Relaxed structures from a DFT study of the reaction AsH2C(CH3)3(g) → AsHC(CH3)3* + H* (dissociative adsorption) at the two atoms of one dimer (bare Si and bare Si) on clean Si(001)-2×1

They can include metastable forms and reference structures, such as a clean host or a free molecule. Learned potentials proposed many of the starting structures, and made any amorphous part.

A slab (AsC4H43Si112), relaxed in r2SCAN+rVV10 with the first 64 atoms held:
160
Lattice="15.3748 0 0 0 15.3748 0 0 0 27.5" pbc="T T F"
H 1.922 0.789 6
H 5.766 0.789 6
H 9.609 0.789 6
H 13.453 0.789 6
H 1.922 3.055 6
H 5.766 3.055 6
H 9.609 3.055 6
H 13.453 3.055 6
H 1.922 4.633 6
H 5.766 4.633 6
H 9.609 4.633 6
H 13.453 4.633 6
H 1.922 6.899 6
H 5.766 6.899 6
H 9.609 6.899 6
H 13.453 6.899 6
H 1.922 8.476 6
H 5.766 8.476 6
H 9.609 8.476 6
H 13.453 8.476 6
H 1.922 10.742 6
H 5.766 10.742 6
H 9.609 10.742 6
H 13.453 10.742 6
H 1.922 12.32 6
H 5.766 12.32 6
H 9.609 12.32 6
H 13.453 12.32 6
H 1.922 14.586 6
H 5.766 14.586 6
H 9.609 14.586 6
H 13.453 14.586 6
Si 1.922 1.922 6.968
Si 5.766 1.922 6.968
Si 9.609 1.922 6.968
Si 13.453 1.922 6.968
Si 1.922 5.766 6.968
Si 5.766 5.766 6.968
Si 9.609 5.766 6.968
Si 13.453 5.766 6.968
Si 1.922 9.609 6.968
Si 5.766 9.609 6.968
Si 9.609 9.609 6.968
Si 13.453 9.609 6.968
Si 1.922 13.453 6.968
Si 5.766 13.453 6.968
Si 9.609 13.453 6.968
Si 13.453 13.453 6.968
Si 0 1.922 8.327
Si 3.844 1.922 8.327
Si 7.687 1.922 8.327
Si 11.531 1.922 8.327
Si 0 5.766 8.327
Si 3.844 5.766 8.327
Si 7.687 5.766 8.327
Si 11.531 5.766 8.327
Si 0 9.609 8.327
Si 3.844 9.609 8.327
Si 7.687 9.609 8.327
Si 11.531 9.609 8.327
Si 0 13.453 8.327
Si 3.844 13.453 8.327
Si 7.687 13.453 8.327
Si 11.531 13.453 8.327
Si 3.86 0.001 9.686
Si 7.63 0.001 9.685
Si 11.546 -0.001 9.687
Si 15.307 0.001 9.686
Si 3.908 3.843 9.68
Si 7.674 3.843 9.683
Si 11.595 3.842 9.68
Si 15.355 3.844 9.686
Si 3.86 7.687 9.685
Si 7.631 7.687 9.684
Si 11.55 7.69 9.684
Si 15.307 7.687 9.684
Si 3.908 11.53 9.679
Si 7.672 11.53 9.681
Si 11.594 11.53 9.681
Si 15.356 11.53 9.685
Si 1.889 0.002 10.944
Si 1.952 3.843 10.936
Si 9.643 3.84 10.938
Si 1.889 7.688 10.941
Si 9.588 7.687 10.945
Si 1.953 11.531 10.937
Si 9.639 11.528 10.937
Si 9.584 0.006 10.952
Si 5.739 0.002 11.139
Si 13.42 0.003 11.149
Si 5.794 3.842 11.136
Si 13.478 3.845 11.143
Si 5.74 7.686 11.137
Si 13.421 7.686 11.148
Si 5.795 11.53 11.134
Si 13.48 11.53 11.143
Si 1.918 1.927 12.271
Si 9.603 1.926 12.275
Si 1.918 5.763 12.265
Si 9.618 5.764 12.254
Si 1.921 9.611 12.267
Si 9.609 9.611 12.268
Si 9.612 13.447 12.262
Si 1.922 13.452 12.266
Si 5.771 1.923 12.548
Si 5.775 5.763 12.541
Si 5.768 9.609 12.542
Si 5.766 13.451 12.538
Si 13.431 1.928 12.559
Si 13.431 5.762 12.557
Si 13.445 9.61 12.556
Si 13.448 13.449 12.552
Si 7.825 5.84 13.749
Si 0.094 1.818 13.803
Si 7.807 1.841 13.782
Si 3.743 2.036 13.8
Si 11.405 2.062 13.823
Si 11.404 5.633 13.82
Si 3.743 5.666 13.789
Si 0.096 5.87 13.797
Si 0.105 9.507 13.803
Si 7.788 9.494 13.801
Si 3.743 9.723 13.797
Si 11.415 9.715 13.812
Si 3.743 13.348 13.796
Si 11.419 13.339 13.801
Si 7.791 13.541 13.788
Si 0.106 13.551 13.802
Si 2.865 0.004 14.532
Si 10.554 0.011 14.505
Si 0.975 3.845 14.539
Si 2.862 7.694 14.528
Si 10.532 7.674 14.519
Si 1.006 11.529 14.538
Si 8.669 11.519 14.54
Si 8.519 3.841 14.813
Si 0.639 -0.001 15.245
Si 0.638 7.686 15.246
Si 8.308 7.661 15.219
Si 8.336 15.37 15.195
Si 10.893 3.847 15.345
Si 3.209 3.856 15.252
Si 3.234 11.536 15.263
Si 10.89 11.531 15.268
H 5.896 4.681 16.516
H 6.323 1.27 16.811
As 7.265 4.149 16.858
H 4.95 2.272 17.34
H 7.828 5.311 17.627
C 5.881 1.796 17.66
H 8.629 1.617 17.861
C 6.85 2.804 18.267
H 5.636 1.046 18.418
C 8.16 2.151 18.689
H 8.87 2.88 19.086
H 5.285 4.072 19.101
C 6.198 3.564 19.416
H 7.951 1.421 19.478
H 6.874 4.296 19.861
H 5.925 2.845 20.194

A slab (AsC4H43Si112), relaxed in r2SCAN+rVV10 with the first 64 atoms held:
160
Lattice="15.3748 0 0 0 15.3748 0 0 0 27.5" pbc="T T F"
H 1.922 0.789 6
H 5.766 0.789 6
H 9.609 0.789 6
H 13.453 0.789 6
H 1.922 3.055 6
H 5.766 3.055 6
H 9.609 3.055 6
H 13.453 3.055 6
H 1.922 4.633 6
H 5.766 4.633 6
H 9.609 4.633 6
H 13.453 4.633 6
H 1.922 6.899 6
H 5.766 6.899 6
H 9.609 6.899 6
H 13.453 6.899 6
H 1.922 8.476 6
H 5.766 8.476 6
H 9.609 8.476 6
H 13.453 8.476 6
H 1.922 10.742 6
H 5.766 10.742 6
H 9.609 10.742 6
H 13.453 10.742 6
H 1.922 12.32 6
H 5.766 12.32 6
H 9.609 12.32 6
H 13.453 12.32 6
H 1.922 14.586 6
H 5.766 14.586 6
H 9.609 14.586 6
H 13.453 14.586 6
Si 1.922 1.922 6.968
Si 5.766 1.922 6.968
Si 9.609 1.922 6.968
Si 13.453 1.922 6.968
Si 1.922 5.766 6.968
Si 5.766 5.766 6.968
Si 9.609 5.766 6.968
Si 13.453 5.766 6.968
Si 1.922 9.609 6.968
Si 5.766 9.609 6.968
Si 9.609 9.609 6.968
Si 13.453 9.609 6.968
Si 1.922 13.453 6.968
Si 5.766 13.453 6.968
Si 9.609 13.453 6.968
Si 13.453 13.453 6.968
Si 0 1.922 8.327
Si 3.844 1.922 8.327
Si 7.687 1.922 8.327
Si 11.531 1.922 8.327
Si 0 5.766 8.327
Si 3.844 5.766 8.327
Si 7.687 5.766 8.327
Si 11.531 5.766 8.327
Si 0 9.609 8.327
Si 3.844 9.609 8.327
Si 7.687 9.609 8.327
Si 11.531 9.609 8.327
Si 0 13.453 8.327
Si 3.844 13.453 8.327
Si 7.687 13.453 8.327
Si 11.531 13.453 8.327
Si 3.862 0 9.686
Si 7.628 0 9.684
Si 11.548 0 9.685
Si 15.31 0 9.683
Si 3.908 3.841 9.677
Si 7.675 3.841 9.682
Si 11.592 3.844 9.685
Si 15.353 3.844 9.687
Si 3.861 7.687 9.684
Si 7.628 7.687 9.682
Si 11.546 7.687 9.687
Si 15.308 7.687 9.685
Si 3.908 11.533 9.677
Si 7.675 11.533 9.682
Si 11.592 11.531 9.685
Si 15.353 11.531 9.687
Si 1.89 0.001 10.941
Si 9.583 -0.001 10.946
Si 1.953 3.841 10.934
Si 9.638 3.847 10.947
Si 1.891 7.688 10.939
Si 9.58 7.687 10.947
Si 1.953 11.535 10.934
Si 9.638 11.527 10.947
Si 5.74 0 11.141
Si 13.424 0 11.144
Si 5.796 3.836 11.129
Si 13.476 3.849 11.149
Si 5.739 7.687 11.135
Si 13.422 7.687 11.148
Si 5.796 11.538 11.129
Si 13.476 11.526 11.149
Si 1.925 1.924 12.267
Si 9.614 1.922 12.27
Si 1.931 5.762 12.261
Si 9.62 5.763 12.27
Si 1.932 9.614 12.26
Si 9.62 9.611 12.27
Si 1.925 13.452 12.267
Si 9.614 13.452 12.272
Si 5.772 1.922 12.548
Si 5.777 5.754 12.528
Si 5.777 9.621 12.528
Si 5.772 13.453 12.547
Si 13.451 1.923 12.553
Si 13.438 5.771 12.566
Si 13.438 9.604 12.566
Si 13.451 13.452 12.553
Si 0.107 1.813 13.802
Si 7.799 1.818 13.802
Si 3.743 2.029 13.801
Si 11.426 2.031 13.811
Si 3.758 5.64 13.783
Si 11.395 5.686 13.809
Si 0.112 5.864 13.791
Si 7.791 5.875 13.787
Si 0.112 9.509 13.791
Si 7.792 9.5 13.786
Si 3.758 9.735 13.783
Si 11.394 9.689 13.808
Si 3.744 13.347 13.801
Si 11.427 13.344 13.812
Si 0.107 13.559 13.802
Si 7.798 13.557 13.804
Si 2.859 0 14.536
Si 10.542 0 14.541
Si 0.998 3.839 14.534
Si 8.676 3.854 14.525
Si 2.916 7.688 14.493
Si 0.998 11.533 14.534
Si 8.676 11.521 14.525
Si 10.628 7.687 14.812
Si 0.709 7.686 15.2
Si 0.634 -0.001 15.259
Si 8.319 0 15.256
Si 3.224 3.844 15.263
Si 10.897 3.853 15.254
Si 8.242 7.688 15.264
Si 3.225 11.531 15.263
Si 10.897 11.521 15.253
H 13.669 6.376 16.539
H 13.668 9 16.549
As 11.082 7.686 17.181
C 13.56 6.414 17.625
C 13.559 8.954 17.635
H 10.349 6.536 17.807
H 10.358 8.843 17.805
H 13.028 5.516 17.949
H 13.026 9.848 17.965
H 14.567 6.39 18.051
C 12.848 7.682 18.081
H 14.566 8.975 18.061
C 12.617 7.677 19.587
H 12.076 6.787 19.913
H 12.071 8.561 19.919
H 13.589 7.678 20.09

A slab (AsC4H43Si112), relaxed in r2SCAN+rVV10 with the first 64 atoms held:
160
Lattice="15.3748 0 0 0 15.3748 0 0 0 27.5" pbc="T T F"
H 1.922 0.789 6
H 5.766 0.789 6
H 9.609 0.789 6
H 13.453 0.789 6
H 1.922 3.055 6
H 5.766 3.055 6
H 9.609 3.055 6
H 13.453 3.055 6
H 1.922 4.633 6
H 5.766 4.633 6
H 9.609 4.633 6
H 13.453 4.633 6
H 1.922 6.899 6
H 5.766 6.899 6
H 9.609 6.899 6
H 13.453 6.899 6
H 1.922 8.476 6
H 5.766 8.476 6
H 9.609 8.476 6
H 13.453 8.476 6
H 1.922 10.742 6
H 5.766 10.742 6
H 9.609 10.742 6
H 13.453 10.742 6
H 1.922 12.32 6
H 5.766 12.32 6
H 9.609 12.32 6
H 13.453 12.32 6
H 1.922 14.586 6
H 5.766 14.586 6
H 9.609 14.586 6
H 13.453 14.586 6
Si 1.922 1.922 6.968
Si 5.766 1.922 6.968
Si 9.609 1.922 6.968
Si 13.453 1.922 6.968
Si 1.922 5.766 6.968
Si 5.766 5.766 6.968
Si 9.609 5.766 6.968
Si 13.453 5.766 6.968
Si 1.922 9.609 6.968
Si 5.766 9.609 6.968
Si 9.609 9.609 6.968
Si 13.453 9.609 6.968
Si 1.922 13.453 6.968
Si 5.766 13.453 6.968
Si 9.609 13.453 6.968
Si 13.453 13.453 6.968
Si 0 1.922 8.327
Si 3.844 1.922 8.327
Si 7.687 1.922 8.327
Si 11.531 1.922 8.327
Si 0 5.766 8.327
Si 3.844 5.766 8.327
Si 7.687 5.766 8.327
Si 11.531 5.766 8.327
Si 0 9.609 8.327
Si 3.844 9.609 8.327
Si 7.687 9.609 8.327
Si 11.531 9.609 8.327
Si 0 13.453 8.327
Si 3.844 13.453 8.327
Si 7.687 13.453 8.327
Si 11.531 13.453 8.327
Si 3.864 0 9.686
Si 7.628 0 9.685
Si 11.547 0 9.684
Si 15.311 0 9.681
Si 3.909 3.844 9.684
Si 7.669 3.841 9.684
Si 11.59 3.844 9.683
Si 15.357 3.844 9.685
Si 3.862 7.687 9.686
Si 7.622 7.687 9.68
Si 11.545 7.687 9.683
Si 15.31 7.687 9.679
Si 3.91 11.531 9.684
Si 7.669 11.533 9.684
Si 11.59 11.531 9.683
Si 15.358 11.531 9.686
Si 1.891 0 10.938
Si 9.583 -0.001 10.947
Si 1.954 3.845 10.941
Si 9.633 3.844 10.943
Si 1.89 7.687 10.936
Si 9.575 7.687 10.937
Si 1.954 11.53 10.941
Si 9.633 11.531 10.943
Si 5.742 0 11.145
Si 13.424 -0.001 11.139
Si 5.795 3.845 11.145
Si 13.479 3.845 11.139
Si 5.739 7.687 11.142
Si 13.425 7.688 11.136
Si 5.796 11.53 11.145
Si 13.479 11.53 11.139
Si 1.923 1.921 12.265
Si 9.614 1.923 12.271
Si 1.923 5.768 12.267
Si 9.607 5.763 12.257
Si 1.923 9.606 12.267
Si 9.608 9.611 12.257
Si 1.924 13.453 12.266
Si 9.615 13.452 12.273
Si 13.453 1.922 12.545
Si 13.445 5.768 12.544
Si 13.445 9.607 12.546
Si 13.453 13.452 12.545
Si 5.774 1.922 12.556
Si 5.779 5.767 12.553
Si 5.779 9.607 12.553
Si 5.774 13.453 12.555
Si 0.104 1.813 13.798
Si 7.805 1.82 13.81
Si 3.739 2.026 13.802
Si 11.433 2.033 13.805
Si 3.743 5.664 13.8
Si 11.398 5.685 13.76
Si 0.099 5.873 13.796
Si 7.808 5.889 13.809
Si 0.101 9.502 13.796
Si 7.808 9.485 13.808
Si 3.743 9.714 13.8
Si 11.399 9.689 13.762
Si 11.433 13.34 13.808
Si 3.74 13.352 13.802
Si 0.104 13.561 13.798
Si 7.804 13.553 13.811
Si 2.844 0.001 14.537
Si 10.558 0 14.54
Si 0.983 3.844 14.53
Si 8.688 3.858 14.526
Si 2.858 7.689 14.542
Si 0.986 11.531 14.529
Si 8.687 11.515 14.526
Si 10.688 7.686 14.793
Si 3.206 3.846 15.248
Si 10.915 3.869 15.232
Si 3.207 11.531 15.249
Si 10.913 11.504 15.234
Si 0.619 -0.001 15.263
Si 8.337 0 15.256
Si 0.627 7.687 15.257
Si 8.31 7.687 15.309
H 12.89 6.546 16.947
As 11.902 7.677 16.882
H 12.831 8.853 16.995
H 9.379 6.375 17.91
H 9.379 8.91 17.966
H 10.748 5.459 18.565
C 10.147 6.362 18.686
C 10.998 7.626 18.651
C 10.141 8.883 18.748
H 10.739 9.794 18.684
H 12.717 6.718 19.64
H 9.643 6.307 19.655
C 12.083 7.602 19.72
H 12.715 8.491 19.683
H 9.627 8.882 19.714
H 11.602 7.578 20.703
